Relaxed crystal structures

BaCr5S8 (C2/m), relaxed in r2SCAN:
{"group": "C2/m", "cell": {"a": 17.494, "b": 3.574, "c": 8.576, "beta": 105.42}, "sites": [["Ba", "2a", 0, 0, 0], ["Cr", "2d", 0, 0.5, 0.5], ["Cr", "4i", 0.1568, 0, 0.4711], ["Cr", "4i", 0.2056, 0, 0.8384], ["S", "4i", 0.0739, 0, 0.653], ["S", "4i", 0.2642, 0, 0.3445], ["S", "4i", 0.3359, 0, 0.0136], ["S", "4i", 0.4182, 0, 0.6856]]}

LiAl5S8 (P-4), relaxed in r2SCAN:
{"group": "P-4", "cell": {"a": 5.335, "c": 10.249}, "sites": [["Li", "1a", 0, 0, 0], ["Al", "1d", 0.5, 0.5, 0.5], ["Al", "1b", 0, 0, 0.5], ["Al", "1c", 0.5, 0.5, 0], ["Al", "2g", 0, 0.5, 0.2343], ["S", "4h", 0.2645, 0.2549, 0.1323], ["S", "4h", 0.7465, 0.7563, 0.6254]]}

CsAl5S8 (I-4m2), relaxed in r2SCAN:
{"group": "I-4m2", "cell": {"a": 11.27, "c": 5.043}, "sites": [["Cs", "2a", 0, 0, 0], ["Al", "2d", 0, 0.5, 0.75], ["Al", "8h", 0.1731, 0.6731, 0.25], ["S", "8i", 0.3311, 0, 0.0007], ["S", "8g", 0.3346, 0.3346, 0]]}

LiAl5S8 (I-4m2), relaxed in r2SCAN:
{"group": "I-4m2", "cell": {"a": 10.983, "c": 5.178}, "sites": [["Li", "2a", 0, 0, 0], ["Al", "2c", 0, 0.5, 0.25], ["Al", "8h", 0.3273, 0.8273, 0.25], ["S", "8g", 0.1636, 0.1636, 0], ["S", "8i", 0.3277, 0, 0.5032]]}

Al4SiS8 (I-4m2), relaxed in r2SCAN:
{"group": "I-4m2", "cell": {"a": 11.216, "c": 4.807}, "sites": [["Al", "8g", 0.3224, 0.3224, 0], ["Si", "2a", 0, 0, 0], ["S", "8h", 0.1599, 0.6599, 0.25], ["S", "8i", 0.1635, 0, 0.2331]]}

LiAl5S8 (P4332), relaxed in r2SCAN:
{"group": "P4_332", "cell": {"a": 10.001}, "sites": [["Li", "4b", 0.625, 0.625, 0.625], ["Al", "12d", 0.125, 0.3682, 0.8818], ["Al", "8c", 0.9967, 0.9967, 0.9967], ["S", "24e", 0.1182, 0.126, 0.3837], ["S", "8c", 0.3871, 0.3871, 0.3871]]}

Al5(SH)S7 (P1), relaxed in r2SCAN:
{"group": "P1", "cell": {"a": 8.294, "b": 8.186, "c": 5.15, "alpha": 71.68, "beta": 71.46, "gamma": 84.61}, "sites": [["H", "1a", 0.8926, 0.2386, 0.104], ["Al", "1a", 0.4982, 0.4688, 0.2787], ["Al", "1a", 0.1627, 0.4759, 0.9572], ["Al", "1a", 0.4981, 0.1109, 0.9595], ["Al", "1a", 0.5006, 0.8229, 0.6026], ["Al", "1a", 0.836, 0.4782, 0.5939], ["S", "1a", 0.0088, 0.2975, 0.8412], ["S", "1a", 0.3242, -0.0335, 0.8693], ["S", "1a", 0.676, -0.0296, 0.1883], ["S", "1a", 0.0013, 0.6414, 0.1925], ["S", "1a", 0.3281, 0.295, 0.2051], ["S", "1a", 0.6705, 0.6418, 0.861], ["S", "1a", 0.6684, 0.2974, 0.5273], ["S", "1a", 0.3298, 0.6408, 0.5251]]}

LiAl5S8 (Pmma), relaxed in r2SCAN:
{"group": "Pmma", "cell": {"a": 7.073, "b": 7.085, "c": 10.089}, "sites": [["Li", "2e", 0.25, 0, 0.379], ["Al", "2a", 0, 0, 0], ["Al", "2d", 0, 0.5, 0.5], ["Al", "2f", 0.25, 0.5, 0.1273], ["Al", "4k", 0.25, 0.2389, 0.7471], ["S", "4i", 0.0182, 0, 0.7675], ["S", "4j", 0.0139, 0.5, 0.7466], ["S", "4k", 0.25, 0.2393, 0.9946], ["S", "4k", 0.25, 0.272, 0.5155]]}
